Relaxed structures from a DFT study of Ru(dmbd)(CO)3 adsorbed on Ru/Si-terminated CsCl-type RuSi(110)

They can include metastable forms and reference structures, such as a clean host or a free molecule. Learned potentials proposed many of the starting structures, and made any amorphous part.

A slab (C9H10O3Ru57Si56), relaxed in rev-vdW-DF2 with the first 56 atoms held:
135
Lattice="14.3579 0 0 -4.786 11.8446 0 0 0 27.5" pbc="T T F"
Si 3.59 0 6
Si 10.768 0 6
Ru 1.196 0.846 6
Ru 8.375 0.846 6
Si 5.982 1.692 6
Si 13.161 1.692 6
Ru 3.59 2.538 6
Ru 10.768 2.538 6
Si 1.196 3.384 6
Si 8.375 3.384 6
Ru -1.196 4.23 6
Ru 5.982 4.23 6
Si 3.59 5.076 6
Si 10.768 5.076 6
Ru 1.196 5.922 6
Ru 8.375 5.922 6
Si -1.196 6.768 6
Si 5.982 6.768 6
Ru 3.59 7.614 6
Ru 10.768 7.614 6
Si 1.197 8.46 6
Si 8.375 8.46 6
Ru -1.196 9.306 6
Ru 5.982 9.306 6
Si -3.59 10.152 6
Si 3.59 10.152 6
Ru 1.197 10.999 6
Ru 8.375 10.999 6
Si 0 0 8.072
Si 7.179 0 8.072
Ru 4.786 0.846 8.072
Ru 11.965 0.846 8.072
Si 2.393 1.692 8.072
Si 9.572 1.692 8.072
Ru 0 2.538 8.072
Ru 7.179 2.538 8.072
Si 4.786 3.384 8.072
Si 11.965 3.384 8.072
Ru 2.393 4.23 8.072
Ru 9.572 4.23 8.072
Si 0 5.076 8.072
Si 7.179 5.076 8.072
Ru -2.393 5.922 8.072
Ru 4.786 5.922 8.072
Si 2.393 6.768 8.072
Si 9.572 6.768 8.072
Ru 0 7.614 8.072
Ru 7.179 7.614 8.072
Si -2.393 8.46 8.072
Si 4.786 8.46 8.072
Ru 2.393 9.306 8.072
Ru 9.572 9.306 8.072
Si 0 10.152 8.072
Si 7.179 10.152 8.072
Ru -2.393 10.999 8.072
Ru 4.786 10.999 8.072
Ru 1.187 0.846 10.086
Ru 8.373 0.843 10.084
Ru 3.589 2.538 10.08
Ru 10.768 2.538 10.083
Ru -1.194 4.232 10.084
Ru 5.99 4.23 10.087
Ru 1.201 5.928 10.084
Ru 8.365 5.939 10.102
Ru 3.597 7.622 10.086
Ru 10.753 7.63 10.102
Ru -1.203 9.3 10.086
Ru 5.999 9.291 10.106
Ru 1.192 10.993 10.084
Ru 8.388 10.978 10.109
Si 3.591 0.004 10.177
Si 10.762 0.007 10.185
Si 5.981 1.69 10.186
Si 13.161 1.7 10.185
Si 1.198 3.386 10.186
Si 8.375 3.375 10.183
Si 3.588 5.074 10.178
Si 10.774 5.069 10.182
Si -1.19 6.767 10.182
Si 5.978 6.764 10.199
Si 1.197 8.461 10.185
Si 8.376 8.459 10.201
Si -3.585 10.157 10.2
Si 3.584 10.154 10.184
Ru 4.783 0.848 12.121
Ru 11.967 0.858 12.12
Ru 7.179 2.527 12.125
Ru 0 2.551 12.126
Ru 2.395 4.229 12.121
Ru 9.569 4.223 12.118
Ru -2.385 5.924 12.119
Ru 4.765 5.906 12.122
Ru 0.007 7.613 12.124
Ru 2.384 9.309 12.125
Ru -2.374 11.019 12.122
Ru 4.775 10.999 12.122
Si 9.591 6.738 12.207
Ru 7.178 7.604 12.178
Ru 9.581 9.301 12.182
Si 7.154 10.188 12.201
Si 0.021 0.033 12.259
Si 2.401 1.706 12.305
Si 9.571 1.686 12.295
Si 4.778 3.373 12.307
Si 11.965 3.394 12.297
Si 7.157 5.045 12.257
Si 0.011 5.085 12.296
Si 2.385 6.759 12.303
Si 4.75 8.448 12.259
Si -2.358 8.473 12.252
Si 0.006 10.162 12.304
Si 2.379 11.837 12.296
H 7.289 8.306 14.222
H 8.884 9.446 14.211
C 7.343 7.557 15.043
C 9.596 9.149 15.013
H 8.944 4.885 15.11
H 11.568 6.721 15.091
H -3.92 9.83 15.146
H 6.424 6.989 15.193
C 8.583 6.958 15.474
C 9.753 7.786 15.459
C 8.613 5.532 15.944
C 11.095 7.287 15.915
H 7.609 5.197 16.238
H -2.596 8.126 16.159
O 6.407 11.293 16.395
C 7.068 10.36 16.52
Ru 8.179 8.792 16.691
H 9.301 5.371 16.784
H 11.032 6.621 16.784
C 7.125 7.907 18.021
C 9.39 9.508 17.992
O 6.492 7.344 18.803
O 10.146 9.928 18.753

A slab (C9H10O3Ru57Si56), relaxed in rev-vdW-DF2 with the first 56 atoms held:
135
Lattice="14.3579 0 0 -4.786 11.8446 0 0 0 27.5" pbc="T T F"
Si 3.59 0 6
Si 10.768 0 6
Ru 1.196 0.846 6
Ru 8.375 0.846 6
Si 5.982 1.692 6
Si 13.161 1.692 6
Ru 3.59 2.538 6
Ru 10.768 2.538 6
Si 1.196 3.384 6
Si 8.375 3.384 6
Ru -1.196 4.23 6
Ru 5.982 4.23 6
Si 3.59 5.076 6
Si 10.768 5.076 6
Ru 1.196 5.922 6
Ru 8.375 5.922 6
Si -1.196 6.768 6
Si 5.982 6.768 6
Ru 3.59 7.614 6
Ru 10.768 7.614 6
Si 1.197 8.46 6
Si 8.375 8.46 6
Ru -1.196 9.306 6
Ru 5.982 9.306 6
Si -3.59 10.152 6
Si 3.59 10.152 6
Ru 1.197 10.999 6
Ru 8.375 10.999 6
Si 0 0 8.072
Si 7.179 0 8.072
Ru 4.786 0.846 8.072
Ru 11.965 0.846 8.072
Si 2.393 1.692 8.072
Si 9.572 1.692 8.072
Ru 0 2.538 8.072
Ru 7.179 2.538 8.072
Si 4.786 3.384 8.072
Si 11.965 3.384 8.072
Ru 2.393 4.23 8.072
Ru 9.572 4.23 8.072
Si 0 5.076 8.072
Si 7.179 5.076 8.072
Ru -2.393 5.922 8.072
Ru 4.786 5.922 8.072
Si 2.393 6.768 8.072
Si 9.572 6.768 8.072
Ru 0 7.614 8.072
Ru 7.179 7.614 8.072
Si -2.393 8.46 8.072
Si 4.786 8.46 8.072
Ru 2.393 9.306 8.072
Ru 9.572 9.306 8.072
Si 0 10.152 8.072
Si 7.179 10.152 8.072
Ru -2.393 10.999 8.072
Ru 4.786 10.999 8.072
Ru 1.189 0.846 10.087
Ru 8.373 0.844 10.084
Ru 3.59 2.538 10.08
Ru 10.768 2.538 10.083
Ru -1.194 4.233 10.084
Ru 5.992 4.23 10.086
Ru 1.2 5.927 10.084
Ru 8.364 5.942 10.108
Ru 3.596 7.62 10.086
Ru 10.752 7.631 10.107
Ru -1.204 9.299 10.086
Ru 5.997 9.291 10.102
Ru 1.192 10.993 10.084
Ru 8.386 10.981 10.102
Si 3.591 0.003 10.177
Si 10.762 0.007 10.182
Si 5.981 1.69 10.186
Si 13.162 1.701 10.183
Si 1.198 3.386 10.186
Si 8.376 3.376 10.185
Si 3.588 5.072 10.178
Si 10.775 5.068 10.184
Si -1.19 6.767 10.184
Si 5.978 6.764 10.199
Si 1.196 8.46 10.185
Si 8.374 8.462 10.201
Si -3.585 10.157 10.199
Si 3.583 10.153 10.182
Ru 4.783 0.847 12.121
Ru 11.967 0.854 12.118
Ru 0 2.549 12.125
Ru 7.179 2.525 12.125
Ru 2.396 4.228 12.121
Ru 9.57 4.218 12.12
Ru -2.382 5.922 12.121
Ru 4.767 5.902 12.122
Ru 0.009 7.612 12.125
Ru 2.386 9.308 12.124
Ru -2.371 11.015 12.122
Ru 4.778 10.997 12.119
Si 9.597 6.732 12.2
Ru 7.17 7.617 12.18
Ru 9.57 9.318 12.18
Si 7.158 10.182 12.207
Si 0.022 0.032 12.255
Si 2.401 1.703 12.307
Si 9.572 1.681 12.297
Si 4.777 3.37 12.305
Si 11.966 3.39 12.295
Si 7.158 5.043 12.26
Si 0.014 5.083 12.296
Si 2.388 6.759 12.304
Si 4.751 8.447 12.254
Si -2.357 8.472 12.258
Si 0.008 10.162 12.303
Si 2.382 11.836 12.296
H 7.873 7.473 14.214
H 9.469 8.611 14.212
C 7.175 7.768 15.029
C 9.42 9.371 15.024
H 12.577 0.189 15.105
H 5.182 10.164 15.105
H 6.337 7.084 15.172
H 10.339 9.942 15.164
C 7.016 9.132 15.469
C 8.182 9.965 15.467
C 5.676 9.625 15.935
C 8.15 11.393 15.932
H 5.024 8.785 16.211
H 9.157 11.74 16.2
O 10.374 5.634 16.38
C 9.716 6.569 16.509
Ru 8.609 8.139 16.688
H 5.745 10.315 16.786
H 7.483 11.55 16.789
C 7.419 7.433 18.013
C 9.686 9.033 17.995
O 6.678 7.02 18.793
O 10.335 9.599 18.76

A slab (C9H10O3Ru57Si56), relaxed in rev-vdW-DF2 with the first 56 atoms held:
135
Lattice="14.3579 0 0 -4.786 11.8446 0 0 0 27.5" pbc="T T F"
Si 3.59 0 6
Si 10.768 0 6
Ru 1.196 0.846 6
Ru 8.375 0.846 6
Si 5.982 1.692 6
Si 13.161 1.692 6
Ru 3.59 2.538 6
Ru 10.768 2.538 6
Si 1.196 3.384 6
Si 8.375 3.384 6
Ru -1.196 4.23 6
Ru 5.982 4.23 6
Si 3.59 5.076 6
Si 10.768 5.076 6
Ru 1.196 5.922 6
Ru 8.375 5.922 6
Si -1.196 6.768 6
Si 5.982 6.768 6
Ru 3.59 7.614 6
Ru 10.768 7.614 6
Si 1.197 8.46 6
Si 8.375 8.46 6
Ru -1.196 9.306 6
Ru 5.982 9.306 6
Si -3.59 10.152 6
Si 3.59 10.152 6
Ru 1.197 10.999 6
Ru 8.375 10.999 6
Si 0 0 8.072
Si 7.179 0 8.072
Ru 4.786 0.846 8.072
Ru 11.965 0.846 8.072
Si 2.393 1.692 8.072
Si 9.572 1.692 8.072
Ru 0 2.538 8.072
Ru 7.179 2.538 8.072
Si 4.786 3.384 8.072
Si 11.965 3.384 8.072
Ru 2.393 4.23 8.072
Ru 9.572 4.23 8.072
Si 0 5.076 8.072
Si 7.179 5.076 8.072
Ru -2.393 5.922 8.072
Ru 4.786 5.922 8.072
Si 2.393 6.768 8.072
Si 9.572 6.768 8.072
Ru 0 7.614 8.072
Ru 7.179 7.614 8.072
Si -2.393 8.46 8.072
Si 4.786 8.46 8.072
Ru 2.393 9.306 8.072
Ru 9.572 9.306 8.072
Si 0 10.152 8.072
Si 7.179 10.152 8.072
Ru -2.393 10.999 8.072
Ru 4.786 10.999 8.072
Ru 1.195 0.848 10.091
Ru 8.376 0.846 10.085
Ru 3.588 2.538 10.087
Ru 10.769 2.539 10.086
Ru -1.194 4.228 10.089
Ru 5.983 4.23 10.085
Ru 1.195 5.924 10.086
Ru 8.377 5.922 10.087
Ru 3.59 7.615 10.085
Ru 10.769 7.615 10.089
Ru -1.199 9.309 10.089
Ru 5.984 9.308 10.085
Ru 1.196 10.998 10.086
Ru 8.378 10.997 10.088
Si 3.591 0.001 10.184
Si 10.767 0 10.183
Si 5.983 1.692 10.184
Si 13.162 1.694 10.186
Si 1.195 3.386 10.188
Si 8.375 3.383 10.186
Si 3.59 5.077 10.184
Si 10.768 5.075 10.187
Si -1.196 6.767 10.186
Si 5.982 6.768 10.185
Si 1.198 8.461 10.185
Si 8.374 8.458 10.184
Si -3.59 10.152 10.186
Si 3.59 10.152 10.185
Ru 4.789 0.847 12.123
Ru 11.962 0.844 12.121
Ru 0 2.538 12.13
Ru 7.177 2.537 12.123
Ru 2.396 4.237 12.123
Ru 9.568 4.228 12.125
Ru -2.392 5.918 12.125
Ru 4.787 5.921 12.123
Ru 0.001 7.619 12.124
Ru 7.176 7.614 12.123
Ru 2.395 9.305 12.124
Ru 9.57 9.3 12.126
Ru -2.394 11.003 12.127
Ru 4.783 10.997 12.122
Si 7.179 0 12.291
Si 2.404 1.702 12.273
Si 9.567 1.689 12.289
Si 4.788 3.386 12.293
Si 11.957 3.38 12.282
Si 0.005 5.085 12.282
Si 7.176 5.076 12.291
Si 2.397 6.772 12.291
Si 9.566 6.76 12.285
Si -2.388 8.456 12.267
Si 4.785 8.457 12.293
Si 7.174 10.148 12.279
Si 0.007 10.158 12.286
Si 9.561 11.84 12.271
H 10.032 9.434 14.846
H -2.8 10.926 14.799
O 0.007 2.6 15.412
O 6.461 11.084 15.636
H 2.768 0.402 15.703
C 9.885 8.995 15.847
C -2.37 11.208 15.775
H 8.886 8.537 15.871
H -1.484 10.569 15.937
C -0.231 1.655 16.037
H 10.626 8.184 15.958
C 7.424 11.444 16.164
C -3.334 11.041 16.914
C 10.045 9.998 16.954
Ru 13.789 0.114 17.123
H 2.082 1 17.926
C 1.449 0.116 18.026
H 8.336 9.291 18.075
C 9.179 9.985 18.107
C 12.935 0.99 18.602
H -3.413 11.586 19.048
H 9.593 10.129 19.106
O 12.462 1.486 19.529

A slab (C9H10O3Ru57Si56), relaxed in rev-vdW-DF2 with the first 56 atoms held:
135
Lattice="14.3579 0 0 -4.786 11.8446 0 0 0 27.5" pbc="T T F"
Si 3.59 0 6
Si 10.768 0 6
Ru 1.196 0.846 6
Ru 8.375 0.846 6
Si 5.982 1.692 6
Si 13.161 1.692 6
Ru 3.59 2.538 6
Ru 10.768 2.538 6
Si 1.196 3.384 6
Si 8.375 3.384 6
Ru -1.196 4.23 6
Ru 5.982 4.23 6
Si 3.59 5.076 6
Si 10.768 5.076 6
Ru 1.196 5.922 6
Ru 8.375 5.922 6
Si -1.196 6.768 6
Si 5.982 6.768 6
Ru 3.59 7.614 6
Ru 10.768 7.614 6
Si 1.197 8.46 6
Si 8.375 8.46 6
Ru -1.196 9.306 6
Ru 5.982 9.306 6
Si -3.59 10.152 6
Si 3.59 10.152 6
Ru 1.197 10.999 6
Ru 8.375 10.999 6
Si 0 0 8.072
Si 7.179 0 8.072
Ru 4.786 0.846 8.072
Ru 11.965 0.846 8.072
Si 2.393 1.692 8.072
Si 9.572 1.692 8.072
Ru 0 2.538 8.072
Ru 7.179 2.538 8.072
Si 4.786 3.384 8.072
Si 11.965 3.384 8.072
Ru 2.393 4.23 8.072
Ru 9.572 4.23 8.072
Si 0 5.076 8.072
Si 7.179 5.076 8.072
Ru -2.393 5.922 8.072
Ru 4.786 5.922 8.072
Si 2.393 6.768 8.072
Si 9.572 6.768 8.072
Ru 0 7.614 8.072
Ru 7.179 7.614 8.072
Si -2.393 8.46 8.072
Si 4.786 8.46 8.072
Ru 2.393 9.306 8.072
Ru 9.572 9.306 8.072
Si 0 10.152 8.072
Si 7.179 10.152 8.072
Ru -2.393 10.999 8.072
Ru 4.786 10.999 8.072
Ru 1.196 0.843 10.086
Ru 8.368 0.849 10.087
Ru 3.589 2.537 10.086
Ru 10.766 2.538 10.082
Ru -1.191 4.228 10.083
Ru 5.985 4.23 10.082
Ru 1.201 5.926 10.091
Ru 8.378 5.926 10.085
Ru 3.572 7.638 10.109
Ru 10.774 7.618 10.084
Ru -1.192 9.313 10.088
Ru 5.979 9.301 10.084
Ru 1.215 10.976 10.108
Ru 8.371 10.997 10.084
Si 3.584 0.002 10.186
Si 10.771 0.003 10.175
Si 5.98 1.698 10.184
Si 13.161 1.692 10.186
Si 1.196 3.38 10.186
Si 8.376 3.388 10.186
Si 3.591 5.071 10.184
Si 10.768 5.074 10.183
Si -1.2 6.764 10.177
Si 5.988 6.765 10.183
Si 1.196 8.459 10.205
Si 8.376 8.462 10.183
Si -3.592 10.153 10.186
Si 3.589 10.154 10.203
Ru 4.79 0.842 12.119
Ru 11.962 0.848 12.122
Ru 0.001 2.532 12.124
Ru 7.175 2.554 12.125
Ru 2.392 4.223 12.126
Ru 9.573 4.231 12.123
Ru 4.785 5.917 12.116
Ru 11.962 5.912 12.119
Ru -0.026 7.601 12.124
Ru 7.189 7.616 12.124
Ru 9.567 9.304 12.122
Ru -2.404 11.001 12.128
Ru 4.804 11.016 12.118
Si 7.196 0.036 12.238
Si 4.819 8.461 12.224
Ru 2.396 9.299 12.202
Si -0.03 10.151 12.236
Si 2.396 1.687 12.294
Si 9.579 1.704 12.303
Si 4.782 3.381 12.297
Si 11.964 3.381 12.295
Si -0.01 5.059 12.289
Si 7.183 5.088 12.29
Si 2.382 6.743 12.252
Si 9.58 6.765 12.297
Si -2.418 8.447 12.289
Si 7.188 10.161 12.312
Si 9.559 11.84 12.289
H 2.979 9.74 14.368
H 0.047 7.272 14.775
H 4.475 8.557 14.831
H 1.282 10.254 14.923
C 2.101 9.54 15.012
C 1.8 8.229 15.539
H 2.667 5.303 15.6
C 0.373 7.795 15.7
C 4.225 7.984 15.727
H -0.29 8.663 15.822
C 2.918 7.402 15.884
H 5.07 7.418 16.125
C 2.756 6.015 16.44
H 0.218 7.107 16.54
C 4.297 10.789 16.948
O 5.057 11.649 16.851
H 3.641 5.724 17.022
Ru 3.049 9.325 17.022
H 1.867 5.901 17.072
C 1.594 10.226 17.903
O 0.702 10.764 18.397
C 3.673 8.549 18.651
O 4.057 8.048 19.617
